Relaxed structures: CdSe/CdS0.625Te0.375 on CdSe(001)

Each layer is strained to the substrate's lattice, and an alloy is one quasirandom cell.

Bulk CdS0.625Te0.375, strained in its (001) plane (CdS0.625Te0.375), relaxed in r2SCAN+rVV10:
{"group": "Pm", "cell": {"a": 8.648, "b": 8.648, "c": 12.153, "beta": 90.0}, "sites": [["Cd", "1a", 0.0021, 0, 0.5546], ["Cd", "1a", 0.0165, 0, 0.0772], ["Cd", "1a", 0.4812, 0, 0.0718], ["Cd", "1a", 0.5018, 0, 0.5311], ["Cd", "1b", 0.0005, 0.5, 0.0932], ["Cd", "1b", 0.0182, 0.5, 0.5692], ["Cd", "1b", 0.4786, 0.5, 0.5455], ["Cd", "1b", 0.4984, 0.5, 0.0877], ["Cd", "2c", 0.2325, 0.231, 0.8165], ["Cd", "2c", 0.2482, 0.2484, 0.316], ["Cd", "2c", 0.7507, 0.2319, 0.3013], ["Cd", "2c", 0.77, 0.2504, 0.8004], ["S", "1a", 0.2433, 0, 0.43], ["S", "1a", 0.2445, 0, 0.946], ["S", "1a", 0.7592, 0, 0.4299], ["S", "1b", 0.239, 0.5, 0.4275], ["S", "2c", 0.0061, 0.243, 0.196], ["S", "2c", 0.0088, 0.2438, 0.6781], ["S", "2c", 0.4933, 0.2429, 0.1957], ["Te", "1a", 0.7532, 0, 0.9451], ["Te", "1b", 0.2452, 0.5, 0.9448], ["Te", "1b", 0.7538, 0.5, 0.946], ["Te", "1b", 0.757, 0.5, 0.43], ["Te", "2c", 0.4942, 0.2433, 0.681]]}

A superlattice of the two layers (48 Cd, 17 S, 24 Se and 7 Te atoms), relaxed in r2SCAN:
96
Lattice="8.6479 0 0 0 8.6479 0 0 0 36.5752" pbc="T T T"
Cd 0 0 0.628
Cd 4.324 0.127 0.74
Cd 0 4.32 0.657
Cd 4.324 4.204 0.767
Se 2.131 0.02 2.231
Se 6.517 0.02 2.231
Se 2.132 4.301 2.252
Se 6.516 4.301 2.252
Cd 2.134 2.154 3.811
Cd 6.514 2.154 3.811
Cd 2.162 6.49 3.762
Cd 6.486 6.49 3.762
Se 4.324 2.159 5.322
Se 0 6.487 5.317
Se 4.324 6.487 5.31
Se 0 2.159 5.376
Cd 0 4.341 6.887
Cd 4.324 4.326 6.866
Cd 0 8.629 6.889
Cd 4.324 8.644 6.868
Se 2.167 4.325 8.422
Se 6.48 4.325 8.422
Se 2.167 8.644 8.422
Se 6.481 8.644 8.422
Cd 2.162 2.16 9.967
Cd 6.486 2.16 9.967
Cd 2.161 6.485 9.97
Cd 6.487 6.485 9.97
Se 0 2.158 11.516
Se 4.324 2.158 11.514
Se 0 6.488 11.516
Se 4.324 6.488 11.506
Cd 4.324 4.328 13.047
Cd 0 4.323 13.059
Cd 0 8.647 13.071
Cd 4.324 8.642 13.059
Se 2.168 4.334 14.595
Se 6.48 4.334 14.595
Se 2.168 8.636 14.612
Se 6.48 8.636 14.612
Cd 2.198 2.169 16.129
Cd 6.45 2.169 16.129
Cd 2.166 6.477 16.171
Cd 6.482 6.477 16.171
Se 0 2.179 17.62
Se 4.324 2.176 17.713
Se 0 6.466 17.707
Se 4.324 6.468 17.724
Cd 0 0.044 19.165
Cd 4.324 0.001 19.248
Cd 0 4.275 19.225
Cd 4.324 4.32 19.297
S 2.133 0.033 20.583
S 6.515 0.033 20.583
S 2.134 4.29 20.667
S 6.514 4.29 20.667
Cd 2.039 6.517 21.954
Cd 6.609 6.517 21.954
Cd 2.153 2.124 22.078
Cd 6.495 2.124 22.078
S 0 2.097 23.481
S 4.324 2.061 23.47
S 0 6.571 23.493
Te 4.324 6.552 23.559
Cd 0 4.335 24.741
Cd 4.324 4.122 24.936
Cd 0 0.019 25.033
Cd 4.324 0.174 25.232
S 2.104 0.077 26.559
S 6.544 0.077 26.559
Te 2.099 4.272 26.589
Te 6.549 4.272 26.589
Cd 2.166 6.659 28.062
Cd 6.482 6.659 28.062
Cd 2 2.011 28.255
Cd 6.648 2.011 28.255
S 0 2.095 29.839
Te 4.324 2.103 29.833
Te 0 6.531 29.834
Te 4.324 6.536 29.848
Cd 0 4.157 31.353
Cd 0 0.146 31.482
Cd 4.324 4.309 31.556
Cd 4.324 0.005 31.68
S 2.096 4.258 32.867
S 6.552 4.258 32.867
S 2.097 0.06 32.96
S 6.551 0.06 32.96
Cd 1.975 6.457 34.198
Cd 6.673 6.457 34.198
Cd 2.147 2.188 34.406
Cd 6.5 2.188 34.406
Te 4.324 6.476 35.723
S 0 2.172 35.818
S 4.324 2.175 35.782
S 0 6.473 35.809
